Relaxed structures from a DFT study of these cases:
- an O vacancy with added S near the interface of amorphous SiO2 on amorphous InGaZnO4 (model 2)
- an O vacancy near the interface of amorphous SiO2 on amorphous InGaZnO4 (model 2)

They can include metastable forms and reference structures, such as a clean host or a free molecule. Learned potentials proposed many of the starting structures, and made any amorphous part.

A periodic cell (Ga20In20O149SSi35Zn20, charge +3, net moment 1 μB), relaxed in r2SCAN:
245
Lattice="11 0 0 0 11 0 0 0 26.7144" pbc="T T T"
In 8.475 5.752 0.075
O 3.552 8.957 0.128
Zn 9.064 1.086 0.206
O 7.036 1.423 0.215
Zn 10.821 3.445 0.505
O 7.269 3.917 0.558
O 6.758 6.845 0.699
Zn 5.922 0.096 0.934
O 6.809 9.409 0.887
Ga 2.59 10.423 1.035
O 9.757 10.472 1.007
Zn 2.702 7.431 1.127
O 9.733 7.715 1.211
Zn 2.513 2.417 1.638
O 3.976 6.1 1.625
O 1.427 9.107 1.727
O 9.671 2.363 1.84
O 4.256 10.987 1.772
O 1.146 3.953 1.917
O 1.704 0.752 2.143
O 9.16 5.229 2.067
In 8.497 9.12 2.228
Zn 10.69 0.594 2.347
Zn 10.744 6.488 2.258
In 5.761 6.501 2.493
In 7.913 3.314 2.551
O 1.522 6.735 2.859
O 3.532 3.142 3.072
In 2.834 5.082 3.064
O 7.469 7.53 3.418
Ga 4.569 10.207 3.438
O 6.687 1.894 3.455
Ga 1.654 8.51 3.472
In 0.004 3.414 3.55
O 6.804 4.955 3.6
O 8.95 10.619 3.607
O 3.544 8.67 3.653
Ga 8.532 5.895 3.764
O 6.347 10.082 3.793
Zn 4.9 2.287 4.102
Zn 2.036 0.837 4.229
O 0.227 1.506 4.228
O 4.498 6.104 4.33
O 10.077 6.722 4.347
O 9.206 3.979 4.364
Ga 7.41 0.502 4.492
O 3.919 0.517 4.573
O 1.005 9.928 4.586
Zn 10.197 0.02 5.048
O 1.526 4.515 4.977
Zn 6.814 8.523 5.06
Ga 5.809 5.06 5.293
Ga 3.79 7.538 5.29
O 1.851 7.547 5.433
O 8.739 1.191 5.691
O 4.602 3.587 5.684
In 0.274 6.055 5.89
O 4.942 8.856 5.996
Ga 2.762 3.577 6.081
O 6.656 6.669 6.144
Ga 1.474 9.173 6.21
O 6.218 0.989 6.272
O 2.306 1.782 6.274
In 9.074 3.143 6.349
O 7.88 9.59 6.269
O 7.128 4.185 6.365
In 4.489 10.909 6.583
O 3.879 6.527 6.939
O 9.665 5.139 6.988
Zn 6.115 2.737 7.245
O 2.65 10.06 7.231
O 10.772 10.918 7.16
Ga 7.857 5.752 7.264
Zn 7.902 0.482 7.385
Ga 0.936 1.463 7.457
O 10.834 2.883 7.545
S 10.645 9.258 7.455
Zn 5.34 7.534 7.551
O 2.557 4.127 7.858
Ga 7.931 8.83 7.901
O 8.016 2.353 8.139
O 0.967 6.335 8.153
O 8.761 7.227 8.193
Ga 2.838 5.949 8.307
O 4.38 0.633 8.644
Zn 10.981 4.552 8.584
O 6.255 8.581 8.742
Zn 3.341 2.634 8.851
O 5.334 3.182 8.955
O 7.141 5.437 9.014
O 8.26 10.32 8.971
O 1.702 1.32 9.149
In 2.798 10.315 9.298
Ga 0.701 7.976 9.42
O 2.585 8.027 9.578
O 4.082 5.899 9.722
Ga 8.598 2.758 9.813
Ga 5.609 4.79 9.844
Ga 8.715 6.273 9.846
O 9.469 4.495 10.113
Zn 9.762 10.629 10.143
O 9.955 1.58 10.218
O 0.596 9.813 10.179
O 10.364 7.246 10.415
In 5.244 1.435 10.452
Ga 0.692 2.032 10.562
In 6.871 9.025 10.648
O 3.63 2.736 10.815
O 1.025 3.864 10.762
O 7.312 2.237 11.081
Ga 3.613 7.226 11.103
O 7.89 7.178 11.236
O 3.395 10.767 11.222
O 6.014 10.756 11.442
Ga 2.704 4.025 11.654
O 5.842 4.846 11.675
O 8.677 9.828 11.668
O 5.271 7.996 11.801
Zn 10.547 4.673 11.882
In 1.502 10.233 12.029
O 0.871 1.227 12.191
O 2.959 5.799 12.207
In 9.589 8.052 12.409
O 2.689 8.368 12.353
In 7.597 0.552 12.532
Zn 6.827 3.482 12.623
O 10.82 6.363 12.744
In 6.636 6.446 12.8
In 4.33 9.755 12.869
Zn 1.467 7.148 13.271
O 2.495 3.547 13.414
O 6.137 1.94 13.493
O 7.985 4.804 13.501
O 0.277 9.056 13.485
O 10.272 3.614 13.587
O 9.055 0.881 13.846
O 8.117 7.583 13.894
In 0.852 2.249 13.961
O 2.383 10.513 13.996
In 3.407 5.151 14.304
O 5.574 10.587 14.252
O 5.199 6.331 14.39
Si 9.086 4.211 14.572
Si 1.074 9.893 14.701
Si 5.543 1.12 14.787
O 0.107 0.126 15.122
O 2.101 6.581 15.114
Si 9.461 0.09 15.173
O 4.064 1.659 15.171
O 8.836 9.616 15.228
O 8.279 3.109 15.428
Si 8.101 8.203 15.403
O 9.745 5.195 15.69
Si 5.234 7.31 15.732
O 3.952 8.301 15.651
O 1.575 2.62 15.77
O 6.534 8.224 15.812
O 1.36 8.947 15.957
O 6.504 1.326 16.079
Si 3.107 2.498 16.158
O 3.83 4.061 16.18
Si 2.475 7.8 16.161
O 9.069 0.847 16.524
Si 7.922 1.976 16.526
O 8.863 7.412 16.562
O 5.05 6.273 16.95
Si 9.349 5.962 17.081
Si 4.609 4.807 17.467
O 3.138 1.947 17.652
O 2.57 7.473 17.713
O 5.886 3.961 17.877
O 8.161 5.203 17.868
O 7.976 2.556 18.017
O 10.547 6.196 18.134
O 0.731 0.761 18.4
Si 7.374 3.956 18.527
O 3.596 4.874 18.689
Si 1.996 1.755 18.784
O 1.372 3.173 19.238
O 9.87 9.746 19.238
Si 2.557 7.901 19.286
O 2.966 9.441 19.515
Si 10.835 0.037 19.561
Si 10.821 6.53 19.713
O 1.096 7.51 19.821
O 2.883 1.076 19.956
O 7.377 3.982 20.129
O 3.617 7.032 20.12
Si 3.741 5.435 20.217
O 9.877 1.108 20.337
O 9.635 7.393 20.414
O 0.061 5.111 20.476
Si 1.2 3.961 20.642
Si 9.257 8.963 20.569
Si 2.534 10.618 20.554
O 0.935 10.534 20.654
O 5.184 5.171 20.812
O 7.66 9.027 20.911
O 2.579 4.712 21.058
Si 6.483 4.451 21.395
Si 9.352 0.552 21.777
O 0.923 2.821 21.758
O 9.778 9.938 21.817
O 7.73 0.507 21.882
O 3.158 10.537 22.016
Si 7.196 9.976 22.17
O 5.974 3.188 22.264
O 7.298 5.506 22.277
O 5.605 9.832 22.267
O 10.008 1.451 22.946
Si 4.401 10.588 23.016
Si 0.434 2.197 23.15
O 4.941 1.052 23.432
O 9.599 4.918 23.379
O 8.879 7.368 23.36
Si 8.278 5.865 23.494
Si 5.382 2.581 23.615
O 7.784 9.668 23.666
O 1.382 1.155 23.987
O 4.024 3.331 24.166
O 0.456 3.4 24.225
O 0.944 5.939 24.215
Si 8.867 8.664 24.331
Si 10.782 4.83 24.449
O 3.902 9.874 24.375
O 6.516 2.781 24.781
O 3.226 7.289 24.765
O 10.285 9.229 24.797
O 7.592 5.625 24.925
Si 2.061 6.306 25.323
Si 4.018 8.593 25.329
O 5.595 8.244 25.423
Si 1.238 1.192 25.605
Si 3.498 3.473 25.678
O 8.185 8.16 25.754
O 2.752 4.894 25.873
O 10.266 4.86 26.017
O 10.823 1.739 26.2
O 2.424 2.285 26.215
O 1.561 10.735 26.227
Si 6.397 2.871 26.39
O 1.301 7.081 26.533
Si 6.761 8.194 26.502
O 4.779 3.133 26.678
In 10.995 8.963 26.694

A periodic cell (Ga20In20O149SSi35Zn20, charge +4), relaxed in r2SCAN:
245
Lattice="11 0 0 0 11 0 0 0 26.7144" pbc="T T T"
In 8.447 5.724 0.05
O 3.567 8.961 0.137
Zn 9.057 1.109 0.203
O 7.036 1.427 0.221
Zn 10.825 3.462 0.492
O 7.26 3.919 0.56
O 6.768 6.853 0.702
Zn 5.926 0.097 0.934
O 6.831 9.42 0.891
Ga 2.608 10.432 1.034
O 9.778 10.508 1.028
Zn 2.703 7.445 1.131
O 9.757 7.772 1.24
Zn 2.511 2.438 1.624
O 3.98 6.114 1.627
O 1.444 9.126 1.734
O 9.665 2.387 1.827
O 4.264 10.996 1.779
O 1.147 3.968 1.907
O 1.723 0.768 2.145
O 9.161 5.26 2.051
Zn 10.747 6.505 2.248
In 8.501 9.14 2.245
Zn 10.707 0.64 2.337
In 5.763 6.521 2.494
In 7.908 3.326 2.553
O 1.526 6.751 2.846
O 3.506 3.144 3.085
In 2.836 5.099 3.067
O 7.47 7.55 3.427
Ga 4.567 10.216 3.447
O 6.679 1.914 3.464
In 0.009 3.455 3.549
Ga 1.655 8.526 3.479
O 6.804 4.973 3.595
O 8.93 10.64 3.624
O 3.545 8.681 3.665
Ga 8.534 5.915 3.756
O 6.346 10.093 3.803
Zn 4.888 2.295 4.099
O 0.208 1.516 4.167
Zn 2.036 0.866 4.252
O 4.49 6.11 4.331
O 10.085 6.728 4.34
O 9.2 3.991 4.351
Ga 7.387 0.524 4.508
O 3.922 0.526 4.587
O 0.999 9.953 4.586
Zn 10.198 0.037 5.032
O 1.519 4.535 4.972
Zn 6.81 8.532 5.073
Ga 5.805 5.07 5.288
Ga 3.788 7.548 5.299
O 1.843 7.567 5.424
O 8.75 1.207 5.694
O 4.599 3.59 5.686
In 0.269 6.074 5.904
O 4.951 8.859 6.004
Ga 2.755 3.597 6.08
O 6.643 6.676 6.139
O 2.255 1.805 6.227
Ga 1.465 9.188 6.211
O 6.236 0.989 6.265
In 9.065 3.172 6.341
O 7.887 9.605 6.28
O 7.12 4.191 6.36
In 4.506 10.899 6.592
O 3.868 6.539 6.943
O 9.649 5.157 6.98
O 10.765 10.947 7.117
Zn 6.106 2.745 7.238
O 2.65 10.065 7.227
Ga 7.847 5.769 7.261
Zn 7.93 0.495 7.385
S 10.62 9.304 7.437
Ga 0.924 1.494 7.458
O 10.817 2.906 7.538
Zn 5.336 7.529 7.57
O 2.567 4.132 7.859
Ga 7.912 8.847 7.926
O 7.996 2.359 8.134
O 0.954 6.332 8.133
O 8.739 7.242 8.181
Ga 2.835 5.966 8.322
O 4.374 0.642 8.633
Zn 10.96 4.563 8.601
O 6.236 8.605 8.753
Zn 3.346 2.636 8.854
O 5.341 3.176 8.954
O 7.14 5.435 9.005
O 8.269 10.352 8.952
O 1.701 1.33 9.135
In 2.789 10.311 9.292
Ga 0.703 7.94 9.444
O 2.581 7.975 9.561
O 4.095 5.887 9.723
Ga 8.598 2.748 9.822
Ga 8.715 6.271 9.84
Ga 5.62 4.784 9.854
O 9.469 4.484 10.106
O 0.608 9.794 10.141
O 9.963 1.564 10.175
Zn 9.754 10.612 10.161
O 10.339 7.241 10.389
In 5.261 1.416 10.451
Ga 0.685 2.03 10.561
In 6.846 8.977 10.683
O 3.646 2.724 10.806
O 1.028 3.857 10.765
O 7.314 2.208 11.078
Ga 3.61 7.198 11.117
O 7.874 7.145 11.238
O 3.387 10.734 11.213
O 6.004 10.73 11.434
Ga 2.707 4.003 11.662
O 5.853 4.819 11.68
O 8.672 9.791 11.653
O 5.256 7.972 11.823
Zn 10.562 4.689 11.902
In 1.488 10.21 12.018
O 0.867 1.207 12.177
O 2.966 5.771 12.214
O 2.665 8.339 12.343
In 9.593 8.006 12.412
In 7.572 0.505 12.555
Zn 6.849 3.458 12.631
O 10.801 6.344 12.802
In 6.64 6.413 12.821
In 4.306 9.729 12.889
Zn 1.446 7.12 13.285
O 2.51 3.511 13.416
O 6.13 1.925 13.489
O 8.001 4.786 13.499
O 0.27 9.064 13.471
O 10.277 3.579 13.584
O 9.051 0.847 13.836
O 8.1 7.584 13.889
In 0.854 2.221 13.963
O 2.39 10.497 13.981
O 5.592 10.572 14.232
In 3.405 5.129 14.315
O 5.199 6.312 14.397
Si 9.101 4.189 14.572
Si 1.077 9.883 14.69
Si 5.549 1.102 14.786
O 0.117 0.125 15.109
O 2.108 6.564 15.121
Si 9.467 0.071 15.17
O 4.068 1.626 15.18
O 8.855 9.593 15.24
O 8.28 3.089 15.42
Si 8.1 8.188 15.405
O 3.954 8.294 15.64
O 9.761 5.163 15.697
Si 5.235 7.3 15.734
O 1.588 2.609 15.767
O 6.534 8.216 15.818
O 1.36 8.934 15.942
O 6.514 1.302 16.073
Si 3.119 2.48 16.162
O 3.843 4.04 16.18
Si 2.478 7.791 16.157
O 9.082 0.834 16.519
Si 7.929 1.958 16.522
O 8.86 7.381 16.552
O 5.044 6.265 16.953
Si 9.357 5.939 17.079
Si 4.614 4.796 17.468
O 3.138 1.934 17.659
O 2.572 7.479 17.712
O 5.891 3.951 17.88
O 8.174 5.181 17.873
O 7.976 2.535 18.015
O 10.552 6.191 18.132
O 0.73 0.758 18.4
Si 7.38 3.937 18.525
O 3.595 4.864 18.685
Si 1.994 1.755 18.787
O 1.367 3.172 19.238
O 9.862 9.75 19.235
Si 2.556 7.899 19.285
O 2.957 9.441 19.524
Si 10.827 0.042 19.554
Si 10.823 6.527 19.708
O 1.093 7.511 19.821
O 2.87 1.075 19.968
O 7.382 3.96 20.128
O 3.616 7.029 20.116
Si 3.744 5.431 20.21
O 9.871 1.111 20.335
O 9.634 7.392 20.41
O 0.062 5.113 20.48
Si 1.202 3.965 20.64
Si 9.258 8.958 20.561
Si 2.528 10.614 20.562
O 0.922 10.535 20.658
O 5.188 5.168 20.801
O 7.667 9.029 20.926
O 2.583 4.71 21.056
Si 6.487 4.45 21.383
Si 9.353 0.564 21.777
O 0.923 2.826 21.759
O 9.784 9.941 21.815
O 7.733 0.508 21.892
O 3.153 10.53 22.023
Si 7.195 9.98 22.178
O 5.98 3.198 22.271
O 7.308 5.516 22.253
O 5.607 9.832 22.288
O 10.012 1.454 22.95
Si 4.395 10.594 23.023
Si 0.437 2.205 23.151
O 4.933 1.06 23.43
O 9.607 4.932 23.371
O 8.88 7.373 23.362
Si 8.276 5.865 23.477
Si 5.378 2.589 23.613
O 7.802 9.675 23.673
O 1.384 1.162 23.99
O 4.022 3.341 24.168
O 0.454 3.407 24.23
O 0.952 5.949 24.217
Si 8.877 8.662 24.337
Si 10.788 4.842 24.443
O 3.901 9.884 24.387
O 6.509 2.779 24.786
O 3.242 7.292 24.778
O 10.298 9.23 24.798
O 7.577 5.619 24.9
Si 2.067 6.315 25.325
Si 4.031 8.601 25.334
O 5.613 8.266 25.428
Si 1.24 1.2 25.606
Si 3.496 3.482 25.678
O 8.204 8.159 25.762
O 2.75 4.902 25.883
O 10.262 4.875 26.011
O 10.826 1.744 26.207
O 2.422 2.293 26.219
O 1.564 10.743 26.234
Si 6.388 2.87 26.392
O 1.305 7.097 26.534
Si 6.778 8.204 26.507
O 4.772 3.136 26.686
In 0.017 8.984 26.699

A periodic cell (Ga20In20O149SSi35Zn20, charge +2), relaxed in r2SCAN:
245
Lattice="11 0 0 0 11 0 0 0 26.7144" pbc="T T T"
In 8.452 5.717 0.063
O 3.549 8.963 0.128
Zn 9.059 1.09 0.216
O 7.027 1.408 0.216
Zn 10.815 3.443 0.517
O 7.256 3.9 0.568
O 6.757 6.841 0.696
O 6.802 9.402 0.899
Zn 5.923 0.091 0.969
Ga 2.58 10.427 1.042
O 9.751 10.475 1.005
Zn 2.699 7.436 1.133
O 9.736 7.728 1.227
O 3.974 6.099 1.616
Zn 2.506 2.41 1.654
O 1.423 9.106 1.727
O 9.66 2.36 1.838
O 4.243 10.994 1.778
O 1.14 3.947 1.925
O 1.688 0.752 2.146
O 9.15 5.229 2.054
In 8.494 9.123 2.24
Zn 10.738 6.485 2.257
Zn 10.666 0.59 2.373
In 5.756 6.505 2.491
In 7.905 3.304 2.566
O 1.521 6.732 2.849
O 3.549 3.149 3.057
In 2.835 5.083 3.066
O 7.465 7.527 3.416
Ga 4.56 10.208 3.445
O 6.676 1.881 3.458
Ga 1.651 8.507 3.474
In 0.007 3.421 3.571
O 6.793 4.954 3.593
O 3.545 8.665 3.633
O 8.957 10.626 3.609
Ga 8.526 5.892 3.757
O 6.344 10.086 3.771
Zn 4.893 2.285 4.121
Zn 2.025 0.834 4.243
O 0.219 1.511 4.236
O 4.483 6.106 4.321
O 10.077 6.713 4.336
O 9.194 3.98 4.355
Ga 7.402 0.492 4.515
O 3.909 0.516 4.58
O 1.016 9.938 4.578
O 1.517 4.521 4.98
Zn 10.186 0.026 5.073
Zn 6.802 8.523 5.054
Ga 5.792 5.061 5.287
Ga 3.784 7.542 5.285
O 1.846 7.559 5.412
O 8.727 1.211 5.689
O 4.58 3.6 5.68
In 0.265 6.068 5.9
O 4.93 8.864 5.978
Ga 2.748 3.593 6.103
O 6.627 6.668 6.128
Ga 1.477 9.182 6.206
O 7.835 9.632 6.241
O 6.2 1.016 6.268
O 2.297 1.795 6.281
In 9.062 3.151 6.353
O 7.112 4.188 6.355
In 4.496 10.91 6.595
O 3.863 6.545 6.938
O 9.641 5.142 6.972
O 10.781 10.924 7.149
O 2.658 10.057 7.233
Zn 6.114 2.748 7.259
Ga 7.835 5.76 7.252
Zn 7.895 0.501 7.389
S 10.652 9.247 7.441
Ga 0.927 1.47 7.465
O 10.835 2.898 7.534
Zn 5.332 7.545 7.548
O 2.561 4.154 7.876
Ga 7.918 8.855 7.862
O 8.017 2.371 8.147
O 0.943 6.333 8.101
O 8.723 7.24 8.141
Ga 2.825 5.995 8.324
O 4.376 0.635 8.648
Zn 10.961 4.565 8.575
O 6.243 8.611 8.725
Zn 3.334 2.656 8.871
O 5.33 3.185 8.966
O 7.145 5.435 9.008
O 8.272 10.32 8.958
O 1.7 1.34 9.155
In 2.78 10.325 9.296
Ga 0.668 7.995 9.39
O 2.558 7.974 9.552
O 4.098 5.908 9.719
Ga 8.612 2.775 9.816
Ga 5.619 4.796 9.849
Ga 8.734 6.299 9.812
O 9.486 4.507 10.096
Zn 9.77 10.62 10.136
O 9.957 1.578 10.217
O 0.62 9.829 10.165
In 5.253 1.432 10.449
O 10.341 7.262 10.364
Ga 0.686 2.041 10.578
In 6.885 9.015 10.635
O 3.633 2.717 10.832
O 1.031 3.867 10.791
O 7.325 2.239 11.083
Ga 3.603 7.217 11.104
O 7.878 7.165 11.215
O 3.397 10.746 11.216
O 6.028 10.751 11.431
Ga 2.712 4.008 11.672
O 5.847 4.836 11.682
O 8.697 9.806 11.657
O 5.268 7.994 11.791
Zn 10.583 4.759 11.892
In 1.501 10.224 12.034
O 0.884 1.224 12.198
O 2.976 5.782 12.206
In 9.615 7.995 12.383
O 2.681 8.352 12.352
In 7.625 0.54 12.508
Zn 6.84 3.477 12.633
In 6.639 6.448 12.792
O 10.77 6.349 12.891
In 4.332 9.738 12.859
Zn 1.429 7.138 13.269
O 2.51 3.541 13.436
O 6.158 1.919 13.489
O 7.979 4.812 13.521
O 0.277 9.088 13.486
O 10.256 3.584 13.575
O 9.059 0.851 13.851
O 8.085 7.626 13.873
In 0.846 2.258 13.964
O 2.404 10.509 13.999
In 3.41 5.169 14.298
O 5.568 10.568 14.251
O 5.206 6.346 14.394
Si 9.094 4.201 14.566
Si 1.089 9.899 14.7
Si 5.556 1.101 14.777
O 0.126 0.133 15.136
O 2.119 6.582 15.132
Si 9.479 0.078 15.181
O 4.084 1.658 15.17
O 8.866 9.603 15.278
O 8.262 3.102 15.415
Si 8.105 8.198 15.395
O 9.766 5.139 15.718
Si 5.245 7.318 15.738
O 3.965 8.312 15.671
O 1.585 2.606 15.776
O 6.545 8.229 15.839
O 1.372 8.953 15.961
O 6.515 1.297 16.075
Si 3.121 2.497 16.148
O 3.84 4.061 16.177
Si 2.485 7.804 16.163
O 9.088 0.855 16.524
Si 7.926 1.967 16.514
O 8.861 7.369 16.533
O 5.06 6.273 16.954
Si 9.358 5.937 17.08
Si 4.615 4.808 17.461
O 3.154 1.949 17.648
O 2.575 7.477 17.719
O 5.889 3.961 17.881
O 8.176 5.192 17.893
O 7.971 2.545 18.011
O 10.552 6.198 18.135
O 0.743 0.76 18.395
Si 7.377 3.943 18.53
O 3.603 4.875 18.686
Si 2.009 1.756 18.774
O 1.381 3.171 19.234
O 9.88 9.745 19.235
Si 2.563 7.9 19.288
O 2.975 9.439 19.52
Si 10.844 0.038 19.555
Si 10.828 6.529 19.711
O 1.102 7.509 19.827
O 2.893 1.075 19.95
O 7.375 3.957 20.134
O 3.622 7.03 20.126
Si 3.751 5.433 20.214
O 9.883 1.109 20.328
O 9.643 7.394 20.415
O 0.072 5.109 20.473
Si 1.209 3.958 20.638
Si 9.266 8.963 20.567
Si 2.542 10.62 20.552
O 0.943 10.538 20.65
O 5.194 5.171 20.808
O 7.669 9.028 20.908
O 2.59 4.706 21.055
Si 6.489 4.445 21.399
Si 9.357 0.555 21.768
O 0.932 2.816 21.752
O 9.786 9.943 21.811
O 7.735 0.508 21.872
O 3.166 10.539 22.012
Si 7.205 9.976 22.17
O 5.965 3.187 22.269
O 7.307 5.497 22.278
O 5.614 9.832 22.266
O 10.01 1.458 22.936
Si 4.406 10.583 23.016
Si 0.438 2.199 23.148
O 4.942 1.047 23.432
O 9.608 4.928 23.376
O 8.868 7.367 23.364
Si 8.274 5.858 23.512
Si 5.378 2.578 23.621
O 7.799 9.676 23.662
O 1.378 1.153 23.987
O 4.017 3.324 24.169
O 0.465 3.405 24.216
O 0.952 5.939 24.216
Si 8.87 8.66 24.334
Si 10.785 4.833 24.449
O 3.901 9.865 24.368
O 6.51 2.768 24.787
O 3.233 7.285 24.772
O 10.295 9.216 24.792
O 7.584 5.61 24.927
Si 2.063 6.305 25.329
Si 4.021 8.592 25.336
O 5.599 8.252 25.427
Si 1.23 1.193 25.607
Si 3.491 3.467 25.683
O 8.188 8.182 25.762
O 2.753 4.892 25.876
O 10.273 4.854 26.017
O 10.814 1.745 26.191
O 2.415 2.284 26.215
O 1.556 10.738 26.227
Si 6.388 2.856 26.397
O 1.301 7.082 26.534
Si 6.766 8.194 26.507
O 4.771 3.122 26.679
In 10.985 8.965 26.701

A periodic cell (Ga20In20O149SSi35Zn20, charge +1, net moment 1 μB), relaxed in r2SCAN:
245
Lattice="11 0 0 0 11 0 0 0 26.7144" pbc="T T T"
In 10.992 9.011 0.014
In 8.423 5.74 0.061
O 3.562 9.003 0.129
Zn 9.043 1.132 0.22
O 7.005 1.429 0.184
O 7.244 3.926 0.547
Zn 10.77 3.482 0.551
O 6.742 6.877 0.711
O 6.818 9.445 0.892
Zn 5.916 0.124 0.971
Ga 2.576 10.476 1.043
O 9.756 10.525 1.008
Zn 2.694 7.489 1.154
O 9.739 7.787 1.254
O 3.98 6.149 1.622
Zn 2.444 2.5 1.664
O 1.443 9.14 1.717
O 4.236 0.045 1.766
O 9.596 2.389 1.783
O 1.094 4.031 1.94
O 9.12 5.279 2.045
O 1.673 0.816 2.106
Zn 10.734 6.533 2.278
In 8.505 9.191 2.258
Zn 10.65 0.69 2.378
In 5.733 6.602 2.527
In 7.901 3.363 2.566
O 1.526 6.787 2.852
O 3.506 3.218 3.06
In 2.852 5.17 3.108
O 6.64 1.948 3.425
O 7.465 7.593 3.434
Ga 4.556 10.249 3.431
Ga 1.665 8.561 3.501
O 6.771 5.026 3.601
O 3.572 8.698 3.592
O 8.95 10.722 3.604
In 0.053 3.595 3.672
O 6.349 10.148 3.742
Ga 8.511 5.94 3.761
Zn 4.861 2.342 4.107
Zn 2.008 0.893 4.2
O 0.222 1.642 4.189
O 9.161 4.026 4.344
O 10.091 6.705 4.315
O 4.457 6.199 4.357
Ga 7.374 0.572 4.482
O 1.017 10.04 4.455
O 3.897 0.562 4.55
O 1.523 4.647 5.041
Zn 10.168 0.16 5.064
Zn 6.784 8.584 5.057
Ga 5.776 5.13 5.295
Ga 3.703 7.641 5.332
O 1.801 7.765 5.419
O 4.592 3.666 5.645
O 8.677 1.298 5.666
O 4.949 8.912 5.948
In 0.254 6.277 5.995
Ga 2.776 3.676 6.114
O 6.612 6.699 6.169
Ga 1.249 9.498 6.228
O 6.17 1.04 6.251
O 2.374 1.872 6.264
O 7.842 9.655 6.251
In 9.053 3.221 6.352
O 7.087 4.213 6.363
In 4.45 10.946 6.567
O 0.102 0.005 6.783
O 9.6 5.218 6.992
O 3.822 6.608 6.962
Zn 6.117 2.76 7.25
O 2.709 9.93 7.225
Zn 7.891 0.518 7.345
Ga 7.786 5.757 7.298
Ga 0.934 1.534 7.37
S 10.55 8.602 7.444
O 10.843 2.959 7.495
Zn 5.304 7.613 7.534
O 2.703 4.14 7.906
Ga 7.907 8.898 7.878
O 8.037 2.377 8.132
O 0.982 6.153 8.174
O 8.558 7.23 8.278
Ga 2.873 5.981 8.385
O 4.34 0.639 8.633
Zn 10.926 4.546 8.588
O 6.205 8.669 8.732
Zn 3.358 2.584 8.843
O 8.246 10.374 8.946
O 5.378 3.116 8.997
O 1.664 1.332 9.103
O 7.177 5.311 9.066
In 2.715 10.325 9.238
Ga 0.649 7.84 9.35
O 2.534 7.804 9.579
Ga 8.618 2.727 9.81
O 4.176 5.864 9.757
Ga 5.638 4.715 9.898
Ga 8.722 6.208 9.876
Zn 9.808 10.551 10.029
O 9.501 4.434 10.143
O 0.628 9.735 10.094
O 9.955 1.518 10.214
In 5.276 1.371 10.421
O 10.349 7.136 10.415
Ga 0.684 1.993 10.556
In 6.869 8.948 10.648
O 3.646 2.641 10.827
O 1.043 3.801 10.846
O 7.342 2.189 11.089
Ga 3.603 7.157 11.114
O 3.381 10.642 11.161
O 7.863 7.104 11.254
O 6.025 10.7 11.449
O 8.715 9.741 11.609
Ga 2.737 3.929 11.676
O 5.845 4.757 11.742
O 5.265 7.939 11.818
Zn 10.608 4.715 11.915
In 1.489 10.136 11.982
O 0.891 1.146 12.168
O 2.975 5.714 12.217
In 7.682 0.489 12.447
In 9.618 7.935 12.382
O 2.678 8.286 12.374
Zn 6.863 3.405 12.667
In 6.642 6.387 12.82
In 4.327 9.701 12.837
O 10.757 6.287 12.956
Zn 1.431 7.065 13.261
O 2.563 3.46 13.446
O 6.198 1.83 13.498
O 8.007 4.755 13.541
O 0.264 9.055 13.46
O 10.284 3.513 13.604
O 9.05 0.787 13.86
In 0.887 2.178 13.938
O 8.087 7.588 13.887
O 2.397 10.48 13.96
In 3.428 5.117 14.287
O 5.53 10.49 14.278
O 5.22 6.296 14.419
Si 9.123 4.14 14.583
Si 1.092 9.858 14.664
Si 5.578 1.024 14.781
O 0.135 0.087 15.129
O 2.135 6.521 15.136
Si 9.49 0.029 15.187
O 4.12 1.616 15.188
O 8.883 9.553 15.313
O 8.27 3.056 15.437
Si 8.111 8.154 15.407
O 9.793 5.077 15.741
O 3.972 8.268 15.677
O 1.605 2.539 15.763
Si 5.253 7.281 15.751
O 6.554 8.189 15.862
O 1.377 8.904 15.92
O 6.541 1.215 16.082
Si 3.139 2.455 16.142
Si 2.488 7.759 16.147
O 3.85 4.025 16.177
O 9.117 0.815 16.533
Si 7.938 1.909 16.522
O 8.863 7.311 16.54
O 5.071 6.24 16.973
Si 9.369 5.885 17.088
Si 4.62 4.771 17.461
O 3.164 1.937 17.656
O 2.561 7.456 17.711
O 5.889 3.918 17.889
O 8.187 5.134 17.897
O 7.962 2.485 18.023
O 10.55 6.171 18.153
O 0.745 0.758 18.396
Si 7.379 3.891 18.533
O 3.604 4.852 18.683
Si 2.013 1.752 18.774
O 1.388 3.17 19.235
O 9.874 9.745 19.242
Si 2.56 7.893 19.273
O 2.976 9.433 19.5
Si 10.846 0.035 19.555
Si 10.831 6.526 19.721
O 1.099 7.514 19.823
O 2.891 1.069 19.954
O 7.38 3.924 20.137
O 3.618 7.024 20.11
Si 3.763 5.428 20.201
O 9.897 1.112 20.33
O 9.649 7.396 20.424
O 0.091 5.112 20.489
Si 2.545 10.607 20.543
Si 1.226 3.957 20.642
Si 9.271 8.966 20.582
O 0.947 10.519 20.641
O 5.218 5.191 20.775
O 7.676 9.033 20.927
O 2.612 4.698 21.055
Si 6.496 4.45 21.39
O 0.944 2.813 21.748
Si 9.368 0.566 21.774
O 9.797 9.953 21.817
O 7.746 0.518 21.871
O 3.172 10.512 21.999
Si 7.217 9.99 22.186
O 5.94 3.211 22.26
O 7.322 5.504 22.258
O 5.625 9.851 22.276
O 10.014 1.479 22.935
Si 4.404 10.597 23.013
Si 0.441 2.223 23.154
O 4.915 1.076 23.4
O 9.614 4.961 23.372
O 8.854 7.392 23.357
Si 8.271 5.878 23.506
Si 5.354 2.603 23.614
O 7.813 9.702 23.678
O 1.381 1.183 23.991
O 3.996 3.35 24.161
O 0.469 3.444 24.2
O 0.951 5.974 24.224
Si 8.874 8.671 24.35
O 3.906 9.892 24.369
Si 10.785 4.867 24.455
O 6.49 2.792 24.769
O 3.236 7.319 24.772
O 10.301 9.217 24.805
O 7.569 5.626 24.911
Si 2.063 6.346 25.338
Si 4.028 8.623 25.344
O 5.609 8.285 25.426
Si 1.225 1.232 25.615
Si 3.481 3.502 25.682
O 8.188 8.18 25.767
O 2.756 4.931 25.873
O 10.257 4.885 26.013
O 10.808 1.789 26.178
O 2.402 2.33 26.212
O 1.559 10.773 26.217
Si 6.377 2.88 26.384
O 1.304 7.12 26.539
Si 6.766 8.225 26.519
O 4.763 3.154 26.666
